Relaxed structures from a DFT study of these cases, among others:
- a top Hf atom (originally bonded to 6 F) carrying 2 acac (the surface has 2 F fewer) on HfF4(100)
- the reaction Hf(acac)2* + F* + Sn(acac)2(g) → Hf(acac)3* + SnF(acac)(g) at a top Hf atom (originally bonded to 6 F) on HfF4(100)
- the etch reaction HfF4(s) + 3 Hacac(g) → HfF(acac)3(g) + 3 HF(g) of bulk HfF4 (C2/c)
- the reaction Hf* + 4 F* + 3 Sn(acac)2(g) → Hf vacancy + HfF(acac)3(g) + 3 SnF(acac)(g) at a top Hf atom (originally bonded to 6 F) on HfF4(100)
- the reaction Hf* + 4 F* + 3 Hacac(g) → Hf vacancy + HfF(acac)3(g) + 3 HF(g) at a top Hf atom (originally bonded to 6 F) on HfF4(100)
- the reaction Hf(acac)3* + F* → Hf vacancy + HfF(acac)3(g) at a top Hf atom (originally bonded to 6 F) on HfF4(100)
- a top Hf atom (originally bonded to 6 F) carrying 3 acac (the surface has 3 F fewer) on HfF4(100)
- the reaction Hf(acac)2* + F* + Hacac(g) → Hf(acac)3* + HF(g) at a top Hf atom (originally bonded to 6 F) on HfF4(100)

They can include metastable forms and reference structures, such as a clean host or a free molecule. Learned potentials proposed many of the starting structures, and made any amorphous part.

A slab (C15F125H21Hf32O6), relaxed in r2SCAN+rVV10 with the first 54 atoms held:
199
Lattice="12.5099 0 0 -3.1301 12.1119 0 0 0 32.5" pbc="T T F"
F 6.862 3.337 6
F -0.847 4.198 6.009
F -0.958 9.393 6
F 3.844 10.254 6.009
F 12.185 1.041 6.611
F 3.534 3.062 6.595
F 4.365 7.097 6.611
F 8.224 9.118 6.595
F 9.27 5.714 6.898
F 1.45 11.769 6.898
F 7.005 0.626 7.086
F -0.815 6.682 7.086
F 9.272 3.13 7.294
F 1.452 9.186 7.294
Hf 7.364 2.529 7.61
Hf 10.753 4.718 7.566
Hf -0.456 8.585 7.61
Hf 2.933 10.774 7.566
F 1.586 2.205 8.095
F 6.276 8.261 8.095
F 4.196 5.037 8.199
F 8.885 11.093 8.199
F 5.468 2.561 8.308
F 10.158 8.617 8.308
F 11.482 2.902 8.389
F 3.661 8.958 8.389
Hf -0.117 1.059 8.47
Hf 3.429 3.119 8.461
Hf 4.573 7.115 8.47
Hf 8.118 9.175 8.461
F 7.421 4.031 8.985
F -0.319 5.206 9.028
F -0.399 10.087 8.985
F 4.371 11.262 9.028
F 1.973 4.347 9.243
F 6.662 10.404 9.243
F 10.512 0.708 9.254
F 3.602 1.217 9.28
F 8.157 1.512 9.276
F 6.129 6.044 9.302
F 2.691 6.764 9.254
F 8.292 7.274 9.28
F 0.337 7.568 9.277
F -1.691 12.1 9.302
F 9.638 5.04 9.384
F 1.818 11.096 9.384
F 0.243 1.979 10.409
F 4.248 3.604 10.396
Hf 7.881 5.522 10.368
Hf 1.084 5.927 10.354
F 4.932 8.034 10.41
F 8.938 9.661 10.396
Hf 0.06 11.578 10.368
Hf 5.774 11.983 10.354
F 7.15 0.297 11.408
F 0.604 4.202 11.446
F 6.284 4.605 11.418
F 2.774 5.405 11.425
F -0.654 6.359 11.434
F -1.53 10.645 11.408
F 7.48 11.462 11.402
F 4.666 0.396 11.502
F 2.287 0.912 11.524
F 9.429 1.511 11.525
F 8.646 3.914 11.472
F 9.353 6.444 11.51
F 6.981 6.983 11.513
F 1.625 7.583 11.494
F 0.844 9.97 11.455
F 5.311 10.259 11.458
Hf 0.912 2.283 12.341
F 2.782 3.078 12.335
Hf 4.385 4.425 12.317
Hf 5.611 8.314 12.336
Hf 9.083 10.483 12.3
F 0.015 0.39 12.351
F 4.69 6.444 12.355
F 7.476 9.143 12.373
F 5.16 2.57 12.746
F 11.417 2.561 12.718
F 3.61 8.633 12.708
F 9.853 8.624 12.744
F 10.343 4.742 13.049
Hf 5.962 0.712 13.102
F 7.542 2.065 13.078
Hf 9.418 2.884 13.128
Hf 10.641 6.76 13.137
F -0.265 8.118 13.099
Hf 1.61 8.914 13.104
F 2.509 10.808 13.071
F 0.905 3.636 13.931
F 5.695 4.759 13.943
F 5.588 9.66 13.929
F -2.117 10.816 13.92
F 7.862 11.009 13.936
F 4.465 11.824 13.934
F 4.039 0.53 13.993
F 9.713 1.005 14.035
F 1.642 1.227 14.029
F 3.188 4.848 13.981
F -0.249 5.801 14.014
F 8.737 6.525 14.029
F 1.926 7.022 13.976
F 6.307 7.261 14.038
F 0.261 10.241 13.991
F 8.089 4.143 14.101
F 6.1 1.448 15.049
F 10.25 3.223 15.039
F 2.332 9.251 15.039
Hf 6.121 11.313 15.034
Hf 1.488 5.3 15.114
F -1.742 7.558 15.059
Hf -0.639 11.737 15.065
Hf 7.092 5.689 15.182
F 7.112 9.759 15.963
F 8.345 0.745 16.136
F 2.197 3.584 16.118
F -2.427 12.107 16.098
F 6.719 3.852 16.246
F -0.134 4.48 16.2
F 0.54 6.908 16.161
F -1.082 9.993 16.2
F 4.564 10.408 16.162
F 1.132 11.243 16.162
F 8.881 5.162 16.264
F 2.876 5.989 16.349
F 5.409 6.013 16.287
F 10.601 0.013 16.414
F 2.87 1.134 16.425
F 7.623 7.242 16.37
Hf 10.498 4.11 16.933
Hf 6.934 1.957 16.964
Hf -0.936 8.073 16.969
Hf 2.662 10.083 16.963
F 11.575 2.278 17.065
F 3.445 8.25 17.133
F 9.572 8.458 17.138
F 4.922 2.235 17.239
F 6.277 0.011 17.303
F 8.861 2.851 17.269
F 10.887 6.124 17.33
F 0.911 9.039 17.367
Hf 12.042 0.435 17.764
Hf 2.954 2.678 17.84
F 5.768 8.032 17.759
Hf 7.595 8.848 17.789
F 4.023 4.403 17.917
F 9.021 10.591 18.118
Hf 4.222 6.507 18.216
F 1.29 1.205 18.338
F 6.581 10.326 18.528
O 2.152 6.53 18.737
O 1.558 3.802 18.769
F 10.754 3.968 18.81
H 8.568 5.496 18.794
O 6.153 5.835 18.786
F 7.004 2.062 18.863
F -0.994 8.169 18.862
O 2.739 10.223 18.939
F 11.148 0.758 19.402
F 8.095 8.036 19.446
F 3.555 2.003 19.531
O 4.214 8.081 19.63
H 8.444 3.94 19.677
C 8.172 4.995 19.673
C 6.69 5.147 19.721
C 1.427 6.536 19.781
H 5.73 0.608 19.904
C 0.985 4.094 19.89
H 1.341 8.662 19.897
C 3.072 10.659 20.116
O 3.927 5.554 20.164
H -0.399 2.541 20.304
C 0.805 5.396 20.312
H 1.29 11.727 20.503
H 8.627 5.457 20.551
C 1.276 7.805 20.557
C 4.582 8.759 20.621
C 2.369 11.887 20.57
C 0.507 2.965 20.739
H 1.261 2.176 20.764
C 5.972 4.563 20.76
C 4.613 4.799 20.926
C 3.997 10.014 20.911
H 6.52 7.981 20.968
H 0.337 7.821 21.105
H 0.226 5.537 21.215
H 2.102 7.859 21.273
H 6.499 3.942 21.469
C 5.613 8.192 21.54
H 5.768 0.044 21.589
H 0.28 3.298 21.749
H 3.369 3.267 21.672
H 4.273 10.495 21.837
H 5.257 7.237 21.933
C 3.868 4.161 22.059
H 3.099 4.838 22.431
H 5.851 8.866 22.36
H 4.534 3.857 22.865

A slab (C15F125H21Hf32O6), relaxed in r2SCAN+rVV10 with the first 54 atoms held:
199
Lattice="12.5099 0 0 -3.1301 12.1119 0 0 0 32.5" pbc="T T F"
F 6.862 3.337 6
F -0.847 4.198 6.009
F -0.958 9.393 6
F 3.844 10.254 6.009
F 12.185 1.041 6.611
F 3.534 3.062 6.595
F 4.365 7.097 6.611
F 8.224 9.118 6.595
F 9.27 5.714 6.898
F 1.45 11.769 6.898
F 7.005 0.626 7.086
F -0.815 6.682 7.086
F 9.272 3.13 7.294
F 1.452 9.186 7.294
Hf 7.364 2.529 7.61
Hf 10.753 4.718 7.566
Hf -0.456 8.585 7.61
Hf 2.933 10.774 7.566
F 1.586 2.205 8.095
F 6.276 8.261 8.095
F 4.196 5.037 8.199
F 8.885 11.093 8.199
F 5.468 2.561 8.308
F 10.158 8.617 8.308
F 11.482 2.902 8.389
F 3.661 8.958 8.389
Hf -0.117 1.059 8.47
Hf 3.429 3.119 8.461
Hf 4.573 7.115 8.47
Hf 8.118 9.175 8.461
F 7.421 4.031 8.985
F -0.319 5.206 9.028
F -0.399 10.087 8.985
F 4.371 11.262 9.028
F 1.973 4.347 9.243
F 6.662 10.404 9.243
F 10.512 0.708 9.254
F 3.602 1.217 9.28
F 8.157 1.512 9.276
F 6.129 6.044 9.302
F 2.691 6.764 9.254
F 8.292 7.274 9.28
F 0.337 7.568 9.277
F -1.691 12.1 9.302
F 9.638 5.04 9.384
F 1.818 11.096 9.384
F 0.243 1.979 10.409
F 4.248 3.604 10.396
Hf 7.881 5.522 10.368
Hf 1.084 5.927 10.354
F 4.932 8.034 10.41
F 8.938 9.661 10.396
Hf 0.06 11.578 10.368
Hf 5.774 11.983 10.354
F 7.157 0.28 11.429
F 6.282 4.598 11.426
F 2.781 5.409 11.428
F -0.667 6.359 11.422
F 0.842 9.963 11.446
F -1.526 10.644 11.408
F 7.487 11.466 11.38
F 4.665 0.408 11.504
F 2.288 0.913 11.517
F 9.419 1.528 11.508
F 8.65 3.933 11.485
F 0.602 4.206 11.452
F 9.344 6.438 11.526
F 6.975 6.974 11.52
F 1.628 7.578 11.492
F 5.32 10.254 11.457
F 0.016 0.388 12.345
Hf 0.906 2.272 12.338
F 2.77 3.085 12.322
Hf 4.389 4.428 12.322
Hf 5.616 8.318 12.339
Hf 9.084 10.48 12.292
F 4.695 6.446 12.372
F 7.483 9.132 12.362
F 11.403 2.568 12.724
F 3.617 8.632 12.701
F 9.856 8.617 12.748
F 5.134 2.579 12.781
F 7.514 2.087 13.047
F 2.513 10.802 13.038
Hf 5.952 0.715 13.109
Hf 9.395 2.894 13.14
F 10.323 4.75 13.108
Hf 10.646 6.758 13.136
F -0.257 8.11 13.09
Hf 1.62 8.91 13.096
F 0.906 3.594 13.939
F 5.593 9.686 13.922
F -2.126 10.796 13.921
F 7.843 11.032 13.868
F 4.065 0.506 14.021
F 9.641 0.997 13.966
F 1.662 1.196 14.011
F 3.187 4.828 13.99
F 5.696 4.797 13.98
F -0.205 5.776 13.954
F 1.943 7.02 13.986
F 0.275 10.229 13.984
F 4.404 11.832 14.01
F 8.721 6.553 14.075
F 6.308 7.292 14.067
F 8.07 4.147 14.151
F 2.387 9.257 15.022
Hf 6.134 11.343 15.023
F 6.112 1.517 15.052
F 10.21 3.17 15.07
Hf 1.476 5.259 15.091
F -1.686 7.497 15.052
Hf -0.648 11.707 15.074
Hf 7.082 5.736 15.236
F 7.229 9.825 15.912
F 10.734 0.171 16.135
F 2.171 3.562 16.135
F 0.567 6.849 16.141
F -2.4 12.082 16.113
F 8.376 0.754 16.185
F -0.164 4.429 16.156
F -1.049 9.924 16.163
F 4.633 10.402 16.195
F 1.134 11.193 16.179
F 6.681 3.916 16.323
F 8.893 5.203 16.29
F 5.374 6.119 16.331
F 2.902 1.109 16.398
F 2.855 5.959 16.364
F 7.541 7.294 16.502
Hf 2.707 10.069 16.94
Hf 6.915 1.973 16.968
Hf 10.491 4.081 16.965
Hf -0.871 8.031 16.96
F 9.622 8.337 17.047
F 3.557 8.228 17.114
F 11.511 2.257 17.216
F 4.902 2.213 17.278
F 8.81 2.888 17.288
F 0.985 8.968 17.336
F 3.153 12.109 17.259
F -1.555 6.092 17.353
Hf 11.947 0.301 17.777
Hf 2.887 2.596 17.849
Hf 7.81 9.024 17.759
F 3.971 4.348 17.923
F 5.955 8.633 18.033
F 9.496 10.537 18.1
Hf 4.042 6.429 18.204
F 7.196 10.972 18.185
F 1.238 1.206 18.255
H 8.432 5.606 18.644
O 2.019 6.507 18.728
O 1.541 3.789 18.803
O 6.007 6.028 18.8
F -0.986 8.197 18.844
F 7.002 2.008 18.87
F 10.655 4.018 18.858
O 2.727 10.209 18.916
F 11.401 0.768 19.536
F 3.512 1.921 19.531
F 8.244 8.384 19.507
C 8.078 5.232 19.602
C 6.591 5.263 19.647
O 4.092 8.009 19.59
H 8.457 4.23 19.791
C 1.321 6.508 19.802
H 5.737 0.572 19.913
C 0.966 4.06 19.923
H 1.267 8.637 19.911
C 3.074 10.62 20.098
O 3.81 5.469 20.16
C 0.736 5.364 20.342
H -0.44 2.579 20.443
H 8.481 5.898 20.37
H 1.309 11.692 20.535
C 5.915 4.527 20.614
C 1.192 7.781 20.572
C 4.536 8.676 20.559
C 2.39 11.847 20.579
H 1.224 2.093 20.705
C 0.533 2.931 20.79
H 6.517 8.004 20.813
C 4.554 4.705 20.853
C 4 9.947 20.87
H 0.255 7.812 21.123
H 6.485 3.867 21.251
H 0.169 5.489 21.253
H 2.02 7.824 21.287
C 5.61 8.095 21.417
H 3.414 3.096 21.604
H 2.683 12.105 21.594
H 5.331 7.088 21.73
H 0.438 3.245 21.828
H 4.307 10.413 21.796
C 3.891 3.999 21.996
H 5.823 8.715 22.285
H 3.113 4.632 22.422
H 4.605 3.702 22.762

A slab (C15F125H21Hf32O6), relaxed in r2SCAN+rVV10 with the first 54 atoms held:
199
Lattice="12.5099 0 0 -3.1301 12.1119 0 0 0 32.5" pbc="T T F"
F 6.862 3.337 6
F -0.847 4.198 6.009
F -0.958 9.393 6
F 3.844 10.254 6.009
F 12.185 1.041 6.611
F 3.534 3.062 6.595
F 4.365 7.097 6.611
F 8.224 9.118 6.595
F 9.27 5.714 6.898
F 1.45 11.769 6.898
F 7.005 0.626 7.086
F -0.815 6.682 7.086
F 9.272 3.13 7.294
F 1.452 9.186 7.294
Hf 7.364 2.529 7.61
Hf 10.753 4.718 7.566
Hf -0.456 8.585 7.61
Hf 2.933 10.774 7.566
F 1.586 2.205 8.095
F 6.276 8.261 8.095
F 4.196 5.037 8.199
F 8.885 11.093 8.199
F 5.468 2.561 8.308
F 10.158 8.617 8.308
F 11.482 2.902 8.389
F 3.661 8.958 8.389
Hf -0.117 1.059 8.47
Hf 3.429 3.119 8.461
Hf 4.573 7.115 8.47
Hf 8.118 9.175 8.461
F 7.421 4.031 8.985
F -0.319 5.206 9.028
F -0.399 10.087 8.985
F 4.371 11.262 9.028
F 1.973 4.347 9.243
F 6.662 10.404 9.243
F 10.512 0.708 9.254
F 3.602 1.217 9.28
F 8.157 1.512 9.276
F 6.129 6.044 9.302
F 2.691 6.764 9.254
F 8.292 7.274 9.28
F 0.337 7.568 9.277
F -1.691 12.1 9.302
F 9.638 5.04 9.384
F 1.818 11.096 9.384
F 0.243 1.979 10.409
F 4.248 3.604 10.396
Hf 7.881 5.522 10.368
Hf 1.084 5.927 10.354
F 4.932 8.034 10.41
F 8.938 9.661 10.396
Hf 0.06 11.578 10.368
Hf 5.774 11.983 10.354
F 7.157 0.28 11.429
F 6.282 4.598 11.426
F 2.78 5.409 11.428
F -0.667 6.359 11.422
F 0.842 9.963 11.446
F -1.526 10.645 11.408
F 7.487 11.466 11.38
F 4.665 0.408 11.504
F 2.288 0.913 11.517
F 9.419 1.528 11.509
F 8.65 3.933 11.485
F 0.602 4.206 11.452
F 9.344 6.438 11.526
F 6.975 6.974 11.52
F 1.628 7.578 11.492
F 5.32 10.254 11.457
F 0.016 0.388 12.345
Hf 0.906 2.272 12.338
F 2.77 3.085 12.323
Hf 4.389 4.428 12.322
Hf 5.616 8.318 12.339
Hf 9.084 10.48 12.292
F 4.695 6.446 12.372
F 7.483 9.132 12.362
F 11.403 2.568 12.724
F 3.617 8.631 12.701
F 9.856 8.617 12.748
F 5.134 2.578 12.781
F 7.514 2.087 13.047
F 2.513 10.802 13.037
Hf 5.952 0.715 13.109
Hf 9.395 2.894 13.14
F 10.323 4.75 13.108
Hf 10.646 6.758 13.136
F -0.257 8.11 13.09
Hf 1.62 8.91 13.096
F 0.906 3.594 13.939
F 5.593 9.686 13.922
F -2.126 10.796 13.921
F 7.843 11.032 13.867
F 4.065 0.506 14.022
F 9.641 0.997 13.966
F 1.662 1.196 14.011
F 3.187 4.829 13.99
F 5.696 4.797 13.98
F -0.204 5.776 13.953
F 1.943 7.021 13.987
F 0.275 10.229 13.984
F 4.404 11.832 14.01
F 8.721 6.553 14.074
F 6.308 7.292 14.066
F 8.07 4.147 14.151
F 2.387 9.257 15.022
Hf 6.134 11.343 15.023
F 6.112 1.517 15.053
F 10.21 3.17 15.07
Hf 1.476 5.259 15.091
F -1.686 7.496 15.052
Hf -0.648 11.707 15.074
Hf 7.082 5.736 15.236
F 7.229 9.825 15.911
F 10.735 0.171 16.136
F 2.171 3.562 16.135
F 0.567 6.849 16.141
F -2.4 12.082 16.113
F 8.376 0.753 16.186
F -0.164 4.429 16.156
F -1.049 9.924 16.163
F 4.633 10.402 16.195
F 1.134 11.193 16.179
F 6.681 3.916 16.323
F 8.893 5.203 16.291
F 5.374 6.119 16.33
F 2.902 1.11 16.398
F 2.855 5.959 16.365
F 7.542 7.295 16.502
Hf 2.707 10.069 16.94
Hf 6.915 1.973 16.968
Hf 10.491 4.081 16.965
Hf -0.871 8.031 16.96
F 9.622 8.338 17.046
F 3.557 8.228 17.114
F 11.511 2.257 17.216
F 4.902 2.213 17.278
F 8.81 2.888 17.289
F 0.985 8.968 17.336
F 3.153 12.108 17.259
F -1.555 6.092 17.353
Hf 11.947 0.301 17.778
Hf 2.887 2.596 17.849
Hf 7.81 9.024 17.759
F 3.971 4.348 17.923
F 5.955 8.632 18.032
F 9.496 10.538 18.101
Hf 4.042 6.429 18.204
F 7.196 10.972 18.185
F 1.238 1.206 18.255
H 8.434 5.617 18.648
O 2.02 6.508 18.728
O 1.541 3.79 18.803
O 6.007 6.027 18.798
F -0.987 8.197 18.844
F 7.002 2.008 18.87
F 10.656 4.018 18.858
O 2.727 10.209 18.916
F 11.401 0.768 19.536
F 3.511 1.922 19.531
F 8.244 8.382 19.506
C 8.079 5.23 19.601
C 6.591 5.263 19.647
O 4.093 8.01 19.59
H 8.453 4.223 19.775
C 1.321 6.508 19.803
H 5.736 0.572 19.913
C 0.966 4.061 19.923
H 1.261 8.638 19.911
C 3.074 10.62 20.098
O 3.81 5.47 20.16
C 0.737 5.364 20.342
H -0.44 2.58 20.443
H 8.485 5.881 20.38
H 1.309 11.69 20.535
C 5.915 4.529 20.616
C 1.192 7.782 20.573
C 4.537 8.677 20.559
C 2.389 11.847 20.578
H 1.224 2.094 20.705
C 0.533 2.932 20.79
H 6.514 7.988 20.812
C 4.554 4.707 20.854
C 4.002 9.948 20.869
H 0.258 7.81 21.129
H 6.486 3.87 21.254
H 0.169 5.49 21.253
H 2.024 7.828 21.283
C 5.61 8.096 21.418
H 3.42 3.095 21.606
H 2.682 12.105 21.594
H 5.322 7.095 21.743
H 0.438 3.245 21.828
H 4.309 10.415 21.794
C 3.891 4.001 21.997
H 5.833 8.722 22.278
H 3.109 4.632 22.419
H 4.605 3.71 22.766
